Relaxed crystal structures

LaNiB3O7 (Cmme), relaxed in r2SCAN:
{"group": "Cmme", "cell": {"a": 8.029, "b": 11.83, "c": 4.602}, "sites": [["La", "4e", 0.25, 0.25, 0], ["Ni", "4c", 0, 0, 0], ["B", "4b", 0.25, 0, 0.5], ["B", "8m", 0, 0.1349, 0.4599], ["O", "4g", 0, 0.25, 0.3262], ["O", "8m", 0, 0.1397, 0.764], ["O", "16o", 0.1474, 0.0757, 0.3176]]}

LaMgB3O7 (Cmme), relaxed in r2SCAN:
{"group": "Cmme", "cell": {"a": 8.055, "b": 11.859, "c": 4.594}, "sites": [["La", "4e", 0.25, 0.25, 0], ["Mg", "4c", 0, 0, 0], ["B", "4b", 0.25, 0, 0.5], ["B", "8m", 0, 0.135, 0.4589], ["O", "4g", 0, 0.25, 0.3239], ["O", "8m", 0, 0.1385, 0.7629], ["O", "16o", 0.1476, 0.0755, 0.3158]]}

BaMnB2O5 (P21/c), relaxed in r2SCAN:
{"group": "P2_1/c", "cell": {"a": 8.271, "b": 8.664, "c": 6.506, "beta": 92.62}, "sites": [["Ba", "4e", 0.1501, 0.0804, 0.2238], ["Mn", "4e", 0.4682, 0.6882, 0.4698], ["B", "4e", 0.1799, 0.7169, 0.1455], ["B", "4e", 0.2962, 0.051, 0.6985], ["O", "4e", 0.0462, 0.7019, 0.5939], ["O", "4e", 0.1742, 0.5535, 0.1229], ["O", "4e", 0.3246, 0.7189, 0.7184], ["O", "4e", 0.3314, 0.1698, 0.5726], ["O", "4e", 0.3615, 0.0295, 0.891]]}

Na2Ni2B12O21 (C2/c), relaxed in r2SCAN:
{"group": "C2/c", "cell": {"a": 22.814, "b": 4.473, "c": 17.059, "beta": 123.93}, "sites": [["Na", "8f", 0.1412, 0.0499, 0.4905], ["Ni", "8f", 0.0474, 0.0061, 0.1057], ["B", "8f", 0.0141, 0.4585, 0.8273], ["B", "8f", 0.0549, 0.4923, 0.9928], ["B", "8f", 0.0878, 0.1498, 0.7982], ["B", "8f", 0.1653, 0.2464, 0.2946], ["B", "8f", 0.1603, 0.4724, 0.1557], ["B", "8f", 0.2463, 0.3705, 0.8186], ["O", "4e", 0, 0.3629, 0.25], ["O", "8f", 0.0264, 0.3591, 0.4069], ["O", "8f", 0.0383, 0.2078, 0.9959], ["O", "8f", 0.0484, 0.2379, 0.7054], ["O", "8f", 0.0771, 0.2682, 0.8624], ["O", "8f", 0.1032, 0.3553, 0.5754], ["O", "8f", 0.1322, 0.2672, 0.1986], ["O", "8f", 0.1435, 0.0499, 0.3347], ["O", "8f", 0.1936, 0.2838, 0.12], ["O", "8f", 0.2079, 0.3148, 0.7247], ["O", "8f", 0.2219, 0.4254, 0.3561]]}
